Relaxed crystal structures

YbHgPb (P63/mmc), relaxed in r2SCAN:
{"group": "P6_3/mmc", "cell": {"a": 5.083, "c": 7.201}, "sites": [["Yb", "2a", 0, 0, 0], ["Hg", "2c", "1/3", "2/3", 0.25], ["Pb", "2d", "1/3", "2/3", 0.75]]}

SrCaPb (F-43m), relaxed in r2SCAN:
{"group": "F-43m", "cell": {"a": 7.832}, "sites": [["Pb", "4a", 0, 0, 0], ["Ca", "4c", 0.25, 0.25, 0.25], ["Sr", "4d", 0.75, 0.75, 0.75]]}

CsHgPb (I-4), relaxed in r2SCAN:
{"group": "I-4", "cell": {"a": 10.562, "c": 9.887}, "sites": [["Cs", "8g", 0.2807, 0.0969, 0.469], ["Hg", "8g", 0.0777, -0.3166, 0.158], ["Pb", "8g", 0.137, 0.0509, 0.1139]]}

CsTlPb (I-42m), relaxed in r2SCAN:
{"group": "I-42m", "cell": {"a": 10.297, "c": 9.743}, "sites": [["Cs", "8f", 0.3094, 0, 0], ["Tl", "8i", 0.154, 0.154, 0.3404], ["Pb", "8i", 0.1498, 0.1498, 0.6599]]}

SrCaPb (F-43m), relaxed in HSE06:
{"group": "F-43m", "cell": {"a": 7.846}, "sites": [["Pb", "4a", 0, 0, 0], ["Ca", "4c", 0.25, 0.25, 0.25], ["Sr", "4d", 0.75, 0.75, 0.75]]}

KYPb (F-43m), relaxed in HSE06:
{"group": "F-43m", "cell": {"a": 7.736}, "sites": [["Pb", "4a", 0, 0, 0], ["Y", "4c", 0.25, 0.25, 0.25], ["K", "4d", 0.75, 0.75, 0.75]]}

CaMgPb (F-43m), relaxed in r2SCAN:
{"group": "F-43m", "cell": {"a": 7.192}, "sites": [["Pb", "4a", 0, 0, 0], ["Ca", "4c", 0.25, 0.25, 0.25], ["Mg", "4d", 0.75, 0.75, 0.75]]}

BaCaPb (F-43m), relaxed in HSE06:
{"group": "F-43m", "cell": {"a": 8.092}, "sites": [["Pb", "4a", 0, 0, 0], ["Ca", "4c", 0.25, 0.25, 0.25], ["Ba", "4d", 0.75, 0.75, 0.75]]}

SrCaPb (P-62m), relaxed in r2SCAN:
{"group": "P-62m", "cell": {"a": 8.551, "c": 5.1}, "sites": [["Sr", "3g", 0.5791, 0, 0.5], ["Ca", "3f", 0.2539, 0, 0], ["Pb", "1b", 0, 0, 0.5], ["Pb", "2c", "1/3", "2/3", 0]]}
